Relaxed structures: Fm-3m Pt(100) on P42/mbc PdSe(001)

17 cells of Pt(100) on 1 of PdSe(001), with [053] along [100]; the film is strained by +1.5% and +1.5% in the plane and −2.5% along its normal. The learned potential PET-MAD placed the film on the substrate, for up to three pairs of terminations. DFT then relaxed up to 6 Å on each side of the interface, with the rest of the substrate held and the rest of the film rigid, and the same atoms of each slab alone.

The interface (84 Pd, 102 Pt and 84 Se atoms), relaxed in r2SCAN+rVV10:
270
Lattice="11.6486 0 0 0 11.6486 0 0 0 48" pbc="T T F"
Pd 10.362 0.346 6.823
Pd 1.305 11.258 6.838
Pd 8.45 2.613 7.189
Pd 3.193 8.982 7.201
Se 1.117 4.652 7.913
Se 7.827 4.783 7.944
Se 10.528 6.954 7.922
Se 2.097 1.542 7.983
Se 3.822 6.82 7.965
Se 9.543 10.087 7.986
Se 6.909 1.041 8.125
Se 4.728 10.583 8.101
Se 4.578 3.84 8.232
Pd 10.295 4.548 8.179
Pd 1.351 7.054 8.194
Se 7.072 7.784 8.23
Pd 4.485 1.405 8.293
Pd 7.15 10.222 8.275
Se 10.492 2.104 8.37
Se 1.147 9.497 8.378
Pd 2.668 4.202 9.779
Pd 8.984 7.452 9.781
Pd 0.622 1.546 9.95
Pd 8.55 1.649 9.88
Pd 6.356 4.334 9.863
Pd 5.296 7.303 9.871
Pd 3.091 9.992 9.872
Pd 11.021 10.093 9.951
Se 4.518 3.783 11.403
Se 7.135 7.867 11.404
Se 10.388 2.063 11.483
Se 1.26 9.584 11.482
Se 6.963 1.124 11.612
Pd 4.521 1.325 11.58
Pd 10.325 4.515 11.625
Se 1.119 4.692 11.583
Se 10.53 6.956 11.585
Pd 1.322 7.13 11.623
Pd 7.124 10.322 11.588
Se 4.683 10.523 11.602
Se 2.105 1.283 11.83
Se 7.883 4.546 11.793
Se 3.765 7.102 11.796
Se 9.54 10.367 11.832
Pd 10.135 0.525 13.364
Pd 7.484 2.697 13.364
Pd 1.66 3.127 13.364
Pd 4.311 5.299 13.364
Pd 7.338 6.35 13.364
Pd 9.989 8.522 13.364
Pd 4.165 8.951 13.364
Pd 1.513 11.123 13.364
Se 2.063 1.281 14.945
Se 7.888 4.544 14.945
Se 3.761 7.105 14.945
Se 9.585 10.368 14.945
Se 6.948 1.124 15.12
Pd 4.51 1.314 15.12
Pd 10.335 4.51 15.12
Se 1.124 4.7 15.12
Se 10.525 6.948 15.12
Pd 1.314 7.138 15.12
Pd 7.138 10.335 15.12
Se 4.7 10.525 15.12
Se 10.368 2.063 15.296
Se 4.544 3.761 15.296
Se 7.105 7.888 15.296
Se 1.281 9.585 15.296
Pd 0.525 1.513 16.877
Pd 8.522 1.66 16.877
Pd 2.697 4.165 16.877
Pd 6.35 4.311 16.877
Pd 5.299 7.338 16.877
Pd 8.951 7.484 16.877
Pd 3.127 9.989 16.877
Pd 11.123 10.135 16.877
Se 10.368 2.063 18.458
Se 4.544 3.761 18.458
Se 7.105 7.888 18.458
Se 1.281 9.585 18.458
Se 6.948 1.124 18.633
Pd 4.51 1.314 18.633
Pd 10.335 4.51 18.633
Se 1.124 4.7 18.633
Se 10.525 6.948 18.633
Pd 1.314 7.138 18.633
Pd 7.138 10.335 18.633
Se 4.7 10.525 18.633
Se 2.063 1.281 18.808
Se 7.888 4.544 18.808
Se 3.761 7.105 18.808
Se 9.585 10.368 18.808
Pd 10.135 0.525 20.39
Pd 7.484 2.697 20.39
Pd 1.66 3.127 20.39
Pd 4.311 5.299 20.39
Pd 7.338 6.35 20.39
Pd 9.989 8.522 20.39
Pd 4.165 8.951 20.39
Pd 1.513 11.123 20.39
Se 2.063 1.281 21.971
Se 7.888 4.544 21.971
Se 3.761 7.105 21.971
Se 9.585 10.368 21.971
Se 6.948 1.124 22.146
Pd 4.51 1.314 22.146
Pd 10.335 4.51 22.146
Se 1.124 4.7 22.146
Se 10.525 6.948 22.146
Pd 1.314 7.138 22.146
Pd 7.138 10.335 22.146
Se 4.7 10.525 22.146
Se 10.368 2.063 22.321
Se 4.544 3.761 22.321
Se 7.105 7.888 22.321
Se 1.281 9.585 22.321
Pd 0.525 1.513 23.902
Pd 8.522 1.66 23.902
Pd 2.697 4.165 23.902
Pd 6.35 4.311 23.902
Pd 5.299 7.338 23.902
Pd 8.951 7.484 23.902
Pd 3.127 9.989 23.902
Pd 11.123 10.135 23.902
Se 7.099 7.913 25.421
Se 1.287 9.484 25.399
Se 6.874 1.136 25.485
Pd 4.417 1.29 25.488
Se 10.36 2.051 25.493
Se 4.5 3.762 25.502
Pd 7.075 10.336 25.558
Pd 10.345 4.502 25.728
Se 1.15 4.662 25.718
Pd 1.298 7.094 25.736
Se 4.624 10.476 25.725
Se 2.015 1.253 25.841
Se 7.908 4.577 25.796
Se 10.481 6.966 25.793
Se 9.504 10.355 25.834
Se 3.76 7.11 25.927
Pd 1.178 11.011 27.228
Pd 7.153 2.759 27.294
Pd 7.297 6.42 27.336
Pd 10.046 0.519 27.439
Pd 1.526 3.031 27.504
Pd 3.873 5.19 27.537
Pd 9.705 8.548 27.588
Pd 4.024 8.982 27.6
Se 5.705 1.014 28.153
Pd 6.446 10.244 28.32
Se 0.528 1.172 28.742
Se 0.338 9.295 28.918
Se 7.519 4.653 28.963
Pd 0.872 6.923 29.032
Se 8.944 10.587 29.035
Se 3.325 7.117 29.068
Se 6.912 8.026 29.136
Pd 9.899 4.444 29.177
Se 0.684 4.483 29.312
Pd 3.718 1.165 29.53
Se 10.065 6.96 29.525
Se 3.561 3.598 29.552
Pd 5.518 6.013 29.669
Se 4.167 10.393 29.73
Se 9.483 2.13 29.844
Pd 5.978 2.988 29.854
Pd 7.237 0.558 29.982
Pd 1.644 11.064 29.958
Pt 1.745 3.646 31.398
Pt 7.341 5.019 31.537
Pt 3.726 7.058 31.496
Pt 6.66 7.742 31.521
Pt 0.398 9.059 31.535
Pt 5.926 10.407 31.529
Pt 8.914 10.895 31.513
Pt 9.428 8.278 31.561
Pt 10.816 2.877 31.706
Pt 4.489 4.406 31.677
Pt 10.059 5.607 31.701
Pt 1.093 6.369 31.696
Pt 3.075 9.658 31.743
Pt 11.441 0.168 31.76
Pt 5.211 1.435 31.85
Pt 7.973 2.356 31.763
Pt 2.444 0.969 31.884
Pt 5.556 6.023 33.521
Pt 4.921 8.693 33.535
Pt 7.641 9.371 33.491
Pt 7.005 0.423 33.563
Pt 9.673 1.124 33.588
Pt 3.479 2.667 33.596
Pt 6.256 3.286 33.604
Pt 8.987 3.982 33.626
Pt 0.111 4.597 33.591
Pt 2.813 5.357 33.602
Pt 8.268 6.673 33.583
Pt 11.056 7.354 33.618
Pt 2.145 8.037 33.619
Pt 10.373 10.026 33.606
Pt 4.212 11.425 33.643
Pt 0.752 1.905 33.697
Pt 1.444 10.743 33.669
Pt 11.368 0.144 35.537
Pt 2.5 0.862 35.526
Pt 5.237 1.538 35.496
Pt 7.969 2.2 35.492
Pt 10.682 2.91 35.523
Pt 1.798 3.614 35.532
Pt 4.54 4.297 35.508
Pt 7.256 4.969 35.519
Pt 10.016 5.647 35.519
Pt 1.113 6.327 35.527
Pt 3.877 7.025 35.519
Pt 6.588 7.703 35.504
Pt 9.31 8.366 35.505
Pt 0.42 9.046 35.536
Pt 3.188 9.74 35.516
Pt 5.927 10.423 35.498
Pt 8.639 11.086 35.5
Pt 6.935 0.504 37.415
Pt 9.675 1.189 37.415
Pt 0.768 1.874 37.415
Pt 3.509 2.559 37.415
Pt 6.249 3.245 37.415
Pt 8.99 3.93 37.415
Pt 0.082 4.615 37.415
Pt 2.823 5.3 37.415
Pt 5.564 5.986 37.415
Pt 8.305 6.671 37.415
Pt 11.046 7.356 37.415
Pt 2.138 8.041 37.415
Pt 4.879 8.726 37.415
Pt 7.62 9.412 37.415
Pt 10.361 10.097 37.415
Pt 1.453 10.782 37.415
Pt 4.194 11.467 37.415
Pt 11.39 0.161 39.327
Pt 2.482 0.846 39.327
Pt 5.223 1.531 39.327
Pt 7.964 2.216 39.327
Pt 10.705 2.902 39.327
Pt 1.797 3.587 39.327
Pt 4.538 4.272 39.327
Pt 7.279 4.957 39.327
Pt 10.02 5.643 39.327
Pt 1.112 6.328 39.327
Pt 3.853 7.013 39.327
Pt 6.593 7.698 39.327
Pt 9.334 8.383 39.327
Pt 0.427 9.069 39.327
Pt 3.167 9.754 39.327
Pt 5.908 10.439 39.327
Pt 8.649 11.124 39.327
Pt 6.936 0.505 41.191
Pt 9.677 1.191 41.191
Pt 0.769 1.876 41.191
Pt 3.51 2.561 41.191
Pt 6.251 3.246 41.191
Pt 8.992 3.932 41.191
Pt 0.084 4.617 41.191
Pt 2.825 5.302 41.191
Pt 5.566 5.987 41.191
Pt 8.306 6.673 41.191
Pt 11.047 7.358 41.191
Pt 2.139 8.043 41.191
Pt 4.88 8.728 41.191
Pt 7.621 9.413 41.191
Pt 10.362 10.098 41.191
Pt 1.454 10.784 41.191
Pt 4.195 11.469 41.191

The slab of P42/mbc PdSe(001) alone (84 Pd and 84 Se atoms), relaxed in r2SCAN+rVV10:
168
Lattice="11.6486 0 0 0 11.6486 0 0 0 38.4" pbc="T T F"
Pd 10.362 0.346 7.649
Pd 1.305 11.258 7.664
Pd 8.45 2.613 8.015
Pd 3.193 8.982 8.027
Se 1.117 4.652 8.739
Se 10.528 6.954 8.748
Se 2.097 1.542 8.81
Se 7.827 4.783 8.77
Se 3.822 6.82 8.791
Se 9.543 10.087 8.812
Se 4.728 10.583 8.927
Se 6.909 1.041 8.951
Pd 10.295 4.548 9.005
Pd 1.351 7.054 9.02
Pd 4.485 1.405 9.12
Se 4.578 3.84 9.058
Se 7.072 7.784 9.056
Pd 7.15 10.222 9.101
Se 10.492 2.104 9.197
Se 1.147 9.497 9.204
Pd 2.668 4.202 10.605
Pd 8.984 7.452 10.608
Pd 8.55 1.649 10.707
Pd 6.356 4.334 10.689
Pd 5.296 7.303 10.697
Pd 3.091 9.992 10.698
Pd 0.622 1.546 10.776
Pd 11.021 10.093 10.777
Se 4.518 3.783 12.229
Se 7.135 7.867 12.23
Se 10.388 2.063 12.309
Se 1.26 9.584 12.309
Se 6.963 1.124 12.438
Pd 4.521 1.325 12.406
Se 1.119 4.692 12.409
Se 10.53 6.956 12.412
Pd 1.322 7.13 12.449
Pd 7.124 10.322 12.414
Se 4.683 10.523 12.428
Pd 10.325 4.515 12.452
Se 7.883 4.546 12.62
Se 3.765 7.102 12.622
Se 2.105 1.283 12.656
Se 9.54 10.367 12.658
Pd 10.135 0.525 14.19
Pd 7.484 2.697 14.19
Pd 1.66 3.127 14.19
Pd 4.311 5.299 14.19
Pd 7.338 6.35 14.19
Pd 9.989 8.522 14.19
Pd 4.165 8.951 14.19
Pd 1.513 11.123 14.19
Se 2.063 1.281 15.771
Se 7.888 4.544 15.771
Se 3.761 7.105 15.771
Se 9.585 10.368 15.771
Se 6.948 1.124 15.947
Pd 4.51 1.314 15.947
Pd 10.335 4.51 15.947
Se 1.124 4.7 15.947
Se 10.525 6.948 15.947
Pd 1.314 7.138 15.947
Pd 7.138 10.335 15.947
Se 4.7 10.525 15.947
Se 10.368 2.063 16.122
Se 4.544 3.761 16.122
Se 7.105 7.888 16.122
Se 1.281 9.585 16.122
Pd 0.525 1.513 17.703
Pd 8.522 1.66 17.703
Pd 2.697 4.165 17.703
Pd 6.35 4.311 17.703
Pd 5.299 7.338 17.703
Pd 8.951 7.484 17.703
Pd 3.127 9.989 17.703
Pd 11.123 10.135 17.703
Se 10.368 2.063 19.284
Se 4.544 3.761 19.284
Se 7.105 7.888 19.284
Se 1.281 9.585 19.284
Se 6.948 1.124 19.459
Pd 4.51 1.314 19.459
Pd 10.335 4.51 19.459
Se 1.124 4.7 19.459
Se 10.525 6.948 19.459
Pd 1.314 7.138 19.459
Pd 7.138 10.335 19.459
Se 4.7 10.525 19.459
Se 2.063 1.281 19.634
Se 7.888 4.544 19.634
Se 3.761 7.105 19.634
Se 9.585 10.368 19.634
Pd 10.135 0.525 21.216
Pd 7.484 2.697 21.216
Pd 1.66 3.127 21.216
Pd 4.311 5.299 21.216
Pd 7.338 6.35 21.216
Pd 9.989 8.522 21.216
Pd 4.165 8.951 21.216
Pd 1.513 11.123 21.216
Se 2.063 1.281 22.797
Se 7.888 4.544 22.797
Se 3.761 7.105 22.797
Se 9.585 10.368 22.797
Se 6.948 1.124 22.972
Pd 4.51 1.314 22.972
Pd 10.335 4.51 22.972
Se 1.124 4.7 22.972
Se 10.525 6.948 22.972
Pd 1.314 7.138 22.972
Pd 7.138 10.335 22.972
Se 4.7 10.525 22.972
Se 10.368 2.063 23.147
Se 4.544 3.761 23.147
Se 7.105 7.888 23.147
Se 1.281 9.585 23.147
Pd 0.525 1.513 24.728
Pd 8.522 1.66 24.728
Pd 2.697 4.165 24.728
Pd 6.35 4.311 24.728
Pd 5.299 7.338 24.728
Pd 8.951 7.484 24.728
Pd 3.127 9.989 24.728
Pd 11.123 10.135 24.728
Se 1.274 9.567 26.246
Se 10.366 2.003 26.327
Se 4.507 3.768 26.318
Se 7.103 7.901 26.289
Se 6.908 1.13 26.372
Pd 4.447 1.315 26.379
Se 1.144 4.692 26.528
Se 10.514 6.921 26.537
Pd 7.092 10.332 26.454
Se 4.647 10.51 26.548
Pd 10.354 4.463 26.565
Se 7.909 4.569 26.599
Pd 1.31 7.147 26.583
Se 2.034 1.324 26.69
Se 3.764 7.182 26.747
Se 9.53 10.263 26.659
Pd 7.417 2.731 28.149
Pd 1.195 11.119 28.073
Pd 10.034 0.407 28.23
Pd 7.425 6.395 28.206
Pd 1.55 3.123 28.329
Pd 3.861 5.225 28.261
Pd 9.836 8.424 28.365
Pd 4.169 9.011 28.433
Se 5.813 0.846 29.198
Pd 1.111 6.949 29.646
Se 0.539 9.346 29.633
Pd 6.71 10.085 29.666
Pd 10.161 4.411 29.795
Se 7.713 4.502 29.802
Se 3.584 7.147 29.909
Se 9.129 10.326 29.946
Se 1.247 1.284 30.012
Pd 8.029 0.891 30.096
Se 10.178 1.996 30.141
Se 0.891 4.593 30.178
Se 10.384 6.817 30.163
Se 7.128 7.732 30.215
Pd 5.582 5.775 30.326
Pd 3.745 1.322 30.385
Se 3.912 3.847 30.403
Pd 6.071 2.809 30.591
Se 4.386 10.28 30.61
Pd 2.109 10.787 30.708

The strained slab of Fm-3m Pt(100) alone (102 Pt atoms), relaxed in r2SCAN+rVV10:
102
Lattice="11.6486 0 0 0 11.6486 0 0 0 23.04" pbc="T T F"
Pt 11.379 0.162 6.802
Pt 2.472 0.847 6.802
Pt 5.21 1.532 6.802
Pt 7.951 2.217 6.802
Pt 10.693 2.902 6.801
Pt 1.786 3.588 6.802
Pt 4.525 4.273 6.802
Pt 7.266 4.959 6.802
Pt 10.008 5.644 6.802
Pt 1.101 6.33 6.802
Pt 3.84 7.014 6.802
Pt 6.581 7.699 6.802
Pt 9.322 8.384 6.802
Pt 0.416 9.07 6.802
Pt 3.156 9.755 6.802
Pt 5.895 10.439 6.802
Pt 8.637 11.125 6.802
Pt 6.924 0.504 8.665
Pt 9.665 1.189 8.665
Pt 0.757 1.875 8.665
Pt 3.498 2.56 8.666
Pt 6.239 3.245 8.665
Pt 8.979 3.93 8.664
Pt 0.072 4.616 8.665
Pt 2.812 5.301 8.666
Pt 5.553 5.986 8.666
Pt 8.294 6.671 8.665
Pt 11.035 7.357 8.665
Pt 2.127 8.042 8.666
Pt 4.868 8.726 8.666
Pt 7.609 9.412 8.665
Pt 10.35 10.097 8.665
Pt 1.442 10.783 8.666
Pt 4.183 11.467 8.667
Pt 11.377 0.161 10.567
Pt 2.47 0.847 10.568
Pt 5.211 1.532 10.568
Pt 7.952 2.217 10.567
Pt 10.692 2.902 10.567
Pt 1.784 3.587 10.568
Pt 4.526 4.272 10.568
Pt 7.267 4.957 10.567
Pt 10.007 5.643 10.567
Pt 1.099 6.328 10.568
Pt 3.84 7.013 10.568
Pt 6.581 7.698 10.567
Pt 9.322 8.384 10.567
Pt 0.414 9.069 10.568
Pt 3.155 9.754 10.568
Pt 5.896 10.439 10.568
Pt 8.637 11.125 10.567
Pt 6.924 0.503 12.475
Pt 9.664 1.189 12.475
Pt 0.757 1.874 12.475
Pt 3.498 2.559 12.475
Pt 6.238 3.244 12.475
Pt 8.979 3.929 12.475
Pt 0.071 4.615 12.475
Pt 2.812 5.3 12.475
Pt 5.553 5.985 12.475
Pt 8.294 6.67 12.475
Pt 11.035 7.356 12.475
Pt 2.127 8.041 12.475
Pt 4.868 8.726 12.475
Pt 7.609 9.411 12.475
Pt 10.35 10.096 12.475
Pt 1.442 10.782 12.475
Pt 4.183 11.467 12.475
Pt 11.379 0.16 14.386
Pt 2.471 0.846 14.386
Pt 5.212 1.531 14.386
Pt 7.953 2.216 14.386
Pt 10.694 2.901 14.386
Pt 1.786 3.586 14.386
Pt 4.527 4.272 14.386
Pt 7.268 4.957 14.386
Pt 10.008 5.642 14.386
Pt 1.101 6.327 14.386
Pt 3.842 7.013 14.386
Pt 6.582 7.698 14.386
Pt 9.323 8.383 14.386
Pt 0.416 9.068 14.386
Pt 3.156 9.753 14.386
Pt 5.897 10.439 14.386
Pt 8.638 11.124 14.386
Pt 6.925 0.505 16.251
Pt 9.666 1.19 16.251
Pt 0.758 1.876 16.251
Pt 3.499 2.561 16.251
Pt 6.24 3.246 16.251
Pt 8.981 3.931 16.251
Pt 0.073 4.616 16.251
Pt 2.814 5.302 16.251
Pt 5.555 5.987 16.251
Pt 8.295 6.672 16.251
Pt 11.036 7.357 16.251
Pt 2.128 8.043 16.251
Pt 4.869 8.728 16.251
Pt 7.61 9.413 16.251
Pt 10.351 10.098 16.251
Pt 1.443 10.783 16.251
Pt 4.184 11.469 16.251
